Relaxed structures: amorphous In47Zn31Si16Sn6 oxide

A learned potential made each cell by melting and quenching, and DFT then relaxed it at 0 K.

A cell of the glass, with its volume free (In20O61Si7Sn2Zn13), relaxed in r2SCAN+rVV10:
103
Lattice="10.9562 0 0 0 10.9562 0 0 0 10.9562" pbc="T T T"
Si 3.557 1.318 0.319
O 4.809 0.31 0.427
In 3.755 7.779 0.391
O 5.804 8.09 0.441
O 8.583 5.522 0.534
O 10.872 10.248 1.037
O 1.688 3.799 1.144
O 7.271 0.204 1.228
Si 9.891 8.982 1.243
O 5.714 5.131 1.266
O 9.665 2.244 1.384
Zn 3.468 4.499 1.409
O 10.722 7.565 1.498
O 2.97 6.307 1.623
O 2.828 1.296 1.711
Zn 6.525 6.951 1.757
O 2.619 8.927 1.973
Zn 0.266 3.069 2.178
O 7.284 3.455 2.342
In 1.525 10.729 2.296
Zn 8.806 4.923 2.389
O 4.55 3.2 2.53
O 8.836 9.106 2.47
Si 5.829 4.2 2.627
Zn 6.934 9.727 2.635
In 8.249 1.567 2.667
In 1.599 7.226 2.814
O 10.61 4.763 2.967
O 7.813 6.433 3.067
O 0.941 1.596 3.289
O 5.746 8.374 3.28
In 2.953 2.263 3.585
Zn 4.019 9.174 3.6
Zn 9.252 7.547 3.664
O 2.958 10.818 3.925
O 7.331 0.22 4.022
O 5.632 5.088 3.969
O 9.475 2.202 4.378
O 1.999 4.153 4.452
Zn 6.47 6.95 4.539
O 0.102 7.096 4.474
O 3.078 7.57 4.483
Zn 0.069 1.116 4.927
Sn 0.164 5.023 4.868
O 10.463 10.223 4.852
O 7.137 2.91 5.088
O 8.11 8.074 5.266
O 4.128 2.277 5.353
O 9.122 4.713 5.367
In 6.001 1.123 5.542
Si 8.716 3.135 5.472
In 8.537 10.094 5.513
O 4.954 10.299 5.713
In 5.711 4.204 5.869
Zn 0.198 8.704 5.87
In 2.992 0.066 6.004
Si 2.892 7.767 6.087
O 1.468 1.499 6.225
O 2.021 9.155 6.297
In 2.494 3.624 6.431
O 6.519 6.083 6.406
O 0.488 4.306 6.71
O 1.924 6.64 6.762
O 7.309 10.927 6.94
O 9.07 2.577 6.957
O 4.253 7.908 6.995
O 4.182 4.679 7.14
In 8.213 7.135 7.153
O 9.682 8.887 7.292
O 6 2.303 7.412
In 5.554 9.678 7.637
Zn 1.028 1.49 8.077
O 3.719 10.786 8.096
In 5.169 6.361 8.194
In 10.029 4.123 8.263
In 7.755 1.551 8.379
O 2.683 2.82 8.363
O 6.657 8.028 8.403
O 1.08 10.494 8.527
O 9.133 6.004 8.551
In 4.74 3.15 8.801
In 1.878 6.917 8.809
Sn 10.257 9.617 9.08
O 6.015 4.738 9.2
Si 2.591 10.34 9.192
O 9.348 0.38 9.28
O 0.197 2.562 9.353
O 8.631 3.164 9.547
O 0.65 5.32 9.553
O 0.289 7.989 9.58
O 6.563 10.532 9.594
O 3.626 6.293 9.701
O 2.9 8.873 9.743
In 1.791 3.665 10.101
Zn 7.122 8.719 10.194
O 2.486 0.571 10.3
O 6.476 2.055 10.317
Zn 9.813 1.806 10.549
In 10.059 6.487 10.48
O 3.863 2.829 10.736
In 7.216 4.157 10.742
O 9.051 8.753 10.731
Si 6.331 0.542 10.895

A cell of the glass, with its volume free (In18O57Si6Sn3Zn12), relaxed in r2SCAN+rVV10:
96
Lattice="10.6654 0 0 0 10.6654 0 0 0 10.6654" pbc="T T T"
Zn 7.506 7.887 0.03
O 3.816 8.659 0.04
In 9.665 10.474 0.054
O 10.131 1.763 0.225
In 8.677 3.159 0.444
O 0.885 9.658 0.365
O 2.708 1.64 0.515
O 4.542 4.353 0.703
O 1.172 6.912 0.837
Si 5.637 5.551 0.919
O 9.212 7.278 0.897
In 2.733 5.584 1.107
O 9.907 4.619 1.595
O 4.665 10.547 1.746
O 7.694 1.874 1.82
O 6.902 5.03 1.81
O 4.573 6.464 1.876
O 6.46 8.311 1.93
In 6.896 10.448 1.856
Sn 4.33 8.525 2.03
In 0.304 8.587 2.079
Zn 8.599 5.98 2.203
O 9.242 10.087 2.199
In 3.378 1.369 2.477
O 2.427 8.433 2.654
Zn 6.652 3.212 2.875
O 2.114 5.009 2.919
O 4.864 2.71 2.98
Zn 0.401 4.181 3.183
O 10.656 2.229 3.328
In 8.882 1.127 3.507
O 1.744 0.202 3.744
In 3.845 4.292 3.803
O 6.865 0.251 3.902
In 6.412 7.14 3.897
O 2.477 2.575 3.964
O 8.418 6.451 4.014
O 4.733 8.431 4.033
O 0.057 8.349 4.148
Si 1.2 1.648 4.277
O 7.864 2.949 4.425
O 5.697 5.236 4.417
In 2.157 8.939 4.652
O 10.578 4.834 5.111
Zn 9.066 8.983 5.102
In 8.373 4.816 5.271
Zn 0.126 6.746 5.287
In 5.633 9.895 5.294
O 7.185 8.461 5.447
O 9.18 0.269 5.532
O 2.049 7.015 5.718
O 0.717 1.849 5.807
O 3.306 4.531 5.758
O 3.588 9.756 5.995
In 7.489 1.908 6.26
Zn 5.395 4.899 6.347
Si 2.856 5.882 6.512
O 9.752 7.791 6.65
O 1.182 9.987 6.659
O 5.893 0.644 6.779
O 8.902 3.546 6.904
In 0.343 3.63 6.884
O 7.206 5.749 6.852
Sn 10.328 0.568 7.249
O 6.025 3.262 7.181
O 4.242 6.363 7.218
Zn 7.184 7.634 7.225
Si 2.673 9.94 7.338
Zn 4.58 1.947 7.744
O 1.806 5.126 7.658
O 8.424 1.045 8.006
O 5.888 8.796 8.133
O 3.1 0.589 8.195
O 0.524 2.084 8.31
Si 9.785 8.058 8.251
In 7.582 4.387 8.384
O 2.759 8.673 8.356
O 10.03 9.659 8.618
In 6.789 10.592 8.69
O 3.62 3.466 8.796
O 8.334 7.637 8.845
O 0.246 7.152 9.014
In 4.539 7.518 8.992
Si 2.605 4.67 9.067
O 9.336 4.603 9.545
O 5.308 1.095 9.628
O 3.179 6.059 9.702
Zn 1.69 8.248 9.964
O 6.913 3.481 10.063
In 3.604 0.038 10.238
Zn 1.155 2.268 10.174
Zn 5.067 2.913 10.237
O 1.443 4.331 10.202
O 6.069 6.463 10.29
O 7.6 9.942 10.545
Sn 10.396 5.88 10.568

A cell of the glass, with its volume free (In20O61Si7Sn2Zn13), relaxed in r2SCAN+rVV10:
103
Lattice="10.8612 0 0 0 10.8612 0 0 0 10.8612" pbc="T T T"
In 8.339 5.54 0.098
O 6.333 6.298 0.227
Si 3.504 3.517 0.291
O 1.948 3.019 0.355
Zn 4.947 0.014 0.533
In 2.179 9.056 0.622
O 9.601 1.355 0.745
O 4.247 2.138 0.839
O 9.97 4.184 1.141
O 6.685 0.709 1.155
O 7.05 3.83 1.223
O 0.877 6.515 1.207
O 3.683 7.474 1.194
Zn 8.574 2.784 1.281
O 3.795 4.746 1.333
O 5.869 8.97 1.595
In 2.362 1.233 1.687
O 8.669 9.874 1.756
Zn 5.872 2.263 2.005
In 5.788 5.317 1.986
O 8.677 6.427 2.006
O 0.589 9.408 2.018
O 3.467 10.255 2.036
Zn 2.522 6.026 2.22
In 9.593 8.208 2.457
In 10.111 0.285 2.657
O 0.611 1.736 2.704
In 10.406 5.459 2.739
Sn 4.408 8.405 2.91
In 6.947 10.354 2.969
O 2.885 2.664 3.27
O 5.439 3.606 3.388
O 5.663 6.733 3.505
O 1.378 5.033 3.681
O 2.763 7.593 3.744
O 5.713 1.054 3.833
O 10.846 7.314 3.899
Zn 1.459 9.112 3.887
O 8.438 0.822 4.143
Si 3.989 3.432 4.112
O 8.206 8.908 4.087
In 0.888 3.077 4.181
O 9.716 4.064 4.36
O 5.431 9.303 4.416
O 3.76 4.956 4.617
O 10.814 10.222 4.571
O 8.381 6.357 4.939
O 2.572 10.417 4.998
In 7.087 2.057 5.14
Zn 5.591 5.35 5.072
Zn 2.313 6.173 5.156
In 6.824 7.844 5.191
O 7.174 4.118 5.286
In 4.467 0.146 5.379
Si 8.658 4.814 5.357
O 3.998 2.597 5.566
Zn 10.046 7.233 5.57
In 9.052 10.075 5.639
O 1.374 2.206 6.002
Zn 1.061 0.183 6.099
O 5.562 6.735 6.446
O 6.019 1.167 6.699
Si 2.741 2.781 6.679
O 9.861 0.565 6.909
O 9.213 5.002 6.88
O 7.599 9.079 6.873
O 2.57 4.322 7.04
O 2.382 7.034 6.963
Zn 4.116 7.936 7.134
O 10.223 8.173 7.13
O 8.517 2.79 7.342
O 4.493 9.789 7.279
Zn 1.155 8.334 7.837
O 3.302 1.87 7.885
O 1.488 10.241 7.901
Si 9.237 1.524 8.047
O 6.554 4.135 8.108
Si 8.263 4.364 8.115
In 6.411 10.367 8.088
Zn 6.002 6.023 8.28
In 5.33 2.528 8.461
In 2.833 5.569 8.638
O 7.87 6.11 8.667
In 8.777 8.074 8.692
In 3.271 10.806 8.828
O 7.99 0.824 8.872
O 10.568 1.818 8.97
O 4.455 6.923 8.991
O 5.221 0.735 9.438
Zn 0.314 10.816 9.448
O 8.954 4.015 9.567
O 4.022 3.95 9.653
O 1.038 5.218 9.685
O 6.898 8.946 9.683
O 9.713 9.644 9.72
O 1.487 7.787 9.81
O 9.85 6.887 10.239
O 4.02 9.423 10.267
In 0.053 3.297 10.378
Si 0.557 6.596 10.47
O 1.89 0.172 10.627
Sn 5.323 7.954 10.674
In 8.269 10.742 10.756

A cell of the glass, with its volume free (In20O61Si6Sn3Zn13), relaxed in r2SCAN+rVV10:
103
Lattice="11.0624 0 0 0 11.0624 0 0 0 11.0624" pbc="T T T"
In 10.13 9.901 0.108
In 1.672 2.237 0.163
Si 4.176 8.278 0.255
O 3.503 9.727 0.619
O 6.681 5.891 0.735
O 8.581 0.06 0.933
O 2.324 3.903 1.271
In 4.183 0.524 1.441
Zn 6.606 2.577 1.358
Zn 8.303 5.29 1.505
O 6.253 0.59 1.745
O 2.106 0.93 1.729
O 4.63 2.73 1.676
Zn 0.917 5.179 1.742
O 4.515 7.61 1.709
Zn 0.906 8.174 1.727
O 10.29 8.897 2.01
O 2.021 6.787 2.347
Si 7.662 11 2.282
Si 3.526 3.687 2.363
O 7.802 3.594 2.478
Si 3.624 6.724 2.741
O 4.083 5.163 2.769
O 7.383 9.456 2.767
O 8.886 6.055 3.137
O 0.027 4.35 3.239
In 9.594 2.752 3.308
O 8.391 0.91 3.382
In 8.878 8.149 3.43
O 3.975 0.141 3.598
In 2.001 0.993 3.715
O 2.926 3.017 3.748
O 3.963 7.407 4.174
O 0.078 1.72 4.291
In 7.409 5.073 4.317
In 5.683 8.779 4.405
Zn 10.32 5.756 4.633
Zn 1.314 3.752 4.735
O 7.136 7.406 4.727
O 10.482 7.666 4.668
O 5.48 2.157 4.758
Si 4.9 0.627 4.868
O 6.201 10.733 4.853
Zn 7.437 1.572 4.959
O 8.525 3.296 5.074
O 1.534 10.639 5.175
O 5.814 5.098 5.615
In 4.424 3.585 5.874
O 2.797 4.894 5.896
O 11.01 4.549 6.031
O 3.967 0.58 6.207
Sn 0.294 0.907 6.186
O 8.63 5.703 6.155
In 3.445 6.864 6.249
O 4.538 8.943 6.211
O 1.768 2.421 6.284
O 10.051 10.388 6.333
In 10.936 8.498 6.432
O 1.9 8.236 6.585
Sn 2.845 10.007 6.663
O 7.529 1.197 6.784
In 6.866 6.573 6.897
Sn 9.213 3.93 6.952
O 10.161 2.106 7.305
O 7.452 8.66 7.477
In 8.305 10.552 7.5
In 1.357 4.229 7.594
O 1.479 0.143 7.811
O 4.548 2.711 7.824
O 4.918 6.917 7.766
Zn 2.871 1.71 7.868
O 7.63 3.679 8.146
O 2.195 5.957 8.333
O 10.603 7.814 8.346
In 5.465 9.02 8.33
In 6.443 1.916 8.356
O 3.497 9.717 8.575
O 10.451 4.51 8.683
Zn 8.795 7.743 8.862
O 6.407 10.889 8.909
O 7.39 6.464 8.962
O 1.598 2.701 9.081
In 10.651 1.572 9.244
Zn 3.947 6.018 9.237
O 9.27 0.02 9.313
In 1.107 7.141 9.601
O 4.813 4.627 10.034
In 6.908 4.689 9.967
In 2.257 10.401 10.056
Zn 4.463 2.839 10.22
Si 10.366 4.487 10.319
O 6.504 2.529 10.448
Zn 7.525 10.673 10.415
O 3.506 1.218 10.507
O 3.148 7.353 10.48
O 5.535 8.533 10.464
O 8.435 8.782 10.507
O 0.575 0.395 10.656
O 8.887 4.776 10.825
O 0.882 8.797 10.844
O 10.724 2.993 10.922
O 0.328 5.62 10.955
Zn 7.119 7.491 10.997

A cell of the glass, with its volume free (In18O58Si7Sn2Zn13), relaxed in r2SCAN+rVV10:
98
Lattice="10.8377 0 0 0 10.8377 0 0 0 10.8377" pbc="T T T"
In 6.798 6.667 0.04
O 3.162 1.219 0.264
Si 1.744 0.464 0.459
O 0.645 1.692 0.531
O 3.29 8.78 0.638
Si 9.886 4.599 0.804
Si 4.095 7.401 0.805
O 8.02 8.298 0.76
In 2.099 3.228 0.968
O 9.095 3.183 0.997
O 6.286 4.939 0.97
O 0.522 7.587 1.201
Zn 9.739 1.084 1.388
O 0.554 4.613 1.475
O 8.952 5.686 1.614
O 5.503 7.61 1.652
Zn 5.965 1.541 1.756
O 3.299 6.319 1.772
O 1.588 10.632 1.939
O 7.831 0.756 1.972
Zn 1.922 8.786 2.005
In 6.673 9.554 2.013
In 9.478 7.691 2.104
O 5.127 0.015 2.497
In 7.385 4.431 2.582
In 1.392 6.156 2.754
O 2.401 2.824 2.992
O 6.039 2.795 3.266
O 10.12 0.713 3.388
O 8.441 8.93 3.407
In 4.778 6.87 3.57
In 1.413 0.939 3.7
O 2.628 7.981 3.739
Zn 4.231 2.519 3.844
O 10.668 7.305 3.782
In 8.179 1.619 3.879
O 6.888 6.004 3.982
O 5.716 8.672 4.048
O 8.553 3.614 4.124
Zn 4.67 10.333 4.284
O 3.986 5.206 4.397
O 3.337 0.923 4.633
O 0.988 5.213 4.603
O 1.083 9.901 4.727
Zn 1.797 3.589 4.835
In 7.411 7.822 4.927
In 9.827 9.884 4.857
Si 2.173 8.742 5.16
O 7.917 10.79 5.187
O 0.654 2.121 5.335
Zn 7.438 4.545 5.38
Sn 0.023 6.596 5.664
O 3.495 9.371 5.824
O 3.425 3.205 5.863
Si 4.163 4.684 5.931
O 9.268 8.012 6.007
O 5.506 0.131 6.11
O 1.438 7.81 6.237
O 5.725 4.327 6.255
Si 7.089 0.398 6.543
O 6.082 7.455 6.524
O 7.4 1.966 6.667
In 3.519 1.089 6.751
Si 0.329 1.661 6.842
O 10.127 0.356 6.864
O 8.121 5.289 7.039
O 3.487 5.663 7
In 5.136 9.091 7.186
O 10.566 5.98 7.549
O 1.613 1.007 7.623
O 10.645 2.91 7.728
Zn 6.422 6.085 7.81
O 7.228 10.17 7.781
Zn 9.057 7.412 7.879
In 6.245 3.11 7.962
Sn 9.483 4.396 8.248
O 4.69 1.798 8.3
O 3.945 9.934 8.593
In 10.662 10.599 8.827
O 5.507 4.82 8.951
In 3.399 5.617 9.029
O 7.465 7.352 9.039
O 8.017 3.382 9.088
O 9.941 8.637 9.151
O 1.983 7.082 9.361
Zn 2.711 8.814 9.52
In 7.925 9.477 9.753
In 4.802 0.508 9.962
O 10.07 5.183 10.094
Zn 0.248 7.192 10.069
O 1.371 10.229 10.136
O 9.149 0.407 10.193
O 4.671 6.938 10.196
Zn 8.038 2.05 10.462
O 3.278 4.111 10.457
Zn 5.184 3.857 10.686
O 6.189 10.023 10.719
O 6.059 2.116 10.757

A cell of the glass, with its volume free (In20O60Si6Sn3Zn12), relaxed in r2SCAN+rVV10:
101
Lattice="10.8131 0 0 0 10.8131 0 0 0 10.8131" pbc="T T T"
O 10.394 4.442 0.06
O 6.373 1.551 0.522
O 1.586 2.475 0.477
Zn 3.828 5.319 0.528
O 1.939 6.075 0.572
O 1.388 9.993 0.722
In 3.468 10.216 0.715
Zn 8.011 2.606 0.826
Zn 6.24 7.288 0.827
O 9.901 7.979 0.778
O 4.883 3.585 0.991
O 9.829 1.042 1.103
In 9.141 5.856 1.05
In 1.261 7.886 1.209
Sn 1.139 4.298 1.322
O 5.46 9.884 1.335
Sn 0.959 0.999 1.796
O 8.139 4.051 1.958
O 7.551 6.758 2.135
O 3.219 8.416 2.064
O 3.004 0.878 2.154
O 4.965 6.394 2.276
O 2.823 4.435 2.497
O 10.606 5.382 2.549
In 9.58 9.208 2.508
In 4.02 2.6 2.723
O 7.631 9.868 2.749
O 0.606 2.757 2.779
Si 6.056 10.063 2.811
In 6.633 5.014 3.139
Si 4.158 7.558 3.059
O 0.55 7.902 3.212
O 0.182 10.602 3.28
In 9.704 3.594 3.525
O 5.357 8.705 3.639
O 5.525 0.509 3.684
O 5.705 3.307 3.847
Zn 7.168 7.662 3.905
O 8.768 1.841 4.078
O 8.959 8.099 4.277
O 3.388 6.992 4.382
In 2.439 4.807 4.524
O 8.565 5.046 4.508
In 10.316 6.428 4.469
O 3.191 2.834 4.684
In 1.342 9.097 4.69
Zn 10.055 0.683 4.815
In 6.91 1.846 4.845
O 6.288 6.246 4.899
O 0.462 4.638 5.11
O 2.81 10.384 5.116
In 4.837 10.281 5.56
O 6.97 10.75 5.836
O 10.492 9.854 5.858
In 2.408 1.489 6.038
Zn 4.806 3.287 6.013
O 1.014 7.404 6.005
O 0.341 1.644 6.084
Zn 8.924 8.666 6.104
In 4.699 6.762 6.197
O 3.667 4.888 6.322
In 7.722 5.243 6.43
O 6.737 3.236 6.468
O 4.511 1.339 6.562
Zn 10.761 3.474 6.659
O 9.446 6.785 6.705
O 5.106 8.714 6.834
O 8.832 0.873 7.427
Si 0.112 7.202 7.354
Si 7.556 10.688 7.378
O 1.701 3.406 7.597
O 9.13 4.02 7.565
O 6.295 6.186 7.659
O 7.979 9.139 7.67
In 0.137 10.811 7.654
O 2.269 0.571 7.983
O 3.391 6.975 7.987
Sn 2.57 5.189 8.132
Zn 7.76 2.592 8.172
O 0.64 5.925 8.235
O 10.678 8.497 8.346
Zn 4.311 0.43 8.351
O 6.43 0.428 8.422
In 5.089 7.929 8.862
Zn 9.889 4.855 9.109
In 2.112 2.249 9.344
Zn 6.574 5.35 9.395
O 0.158 0.93 9.471
O 6.254 3.449 9.472
In 8.878 8.273 9.561
O 3.1 4.223 9.736
O 4.401 9.761 9.7
O 8.449 6.128 9.823
O 8.689 2.21 9.899
O 4.169 1.665 9.954
O 6.836 8.427 10.149
O 8.72 10.359 10.128
Si 9.59 0.922 10.299
O 5.161 6.357 10.338
In 6.554 10.485 10.391
Si 5.353 2.629 10.562
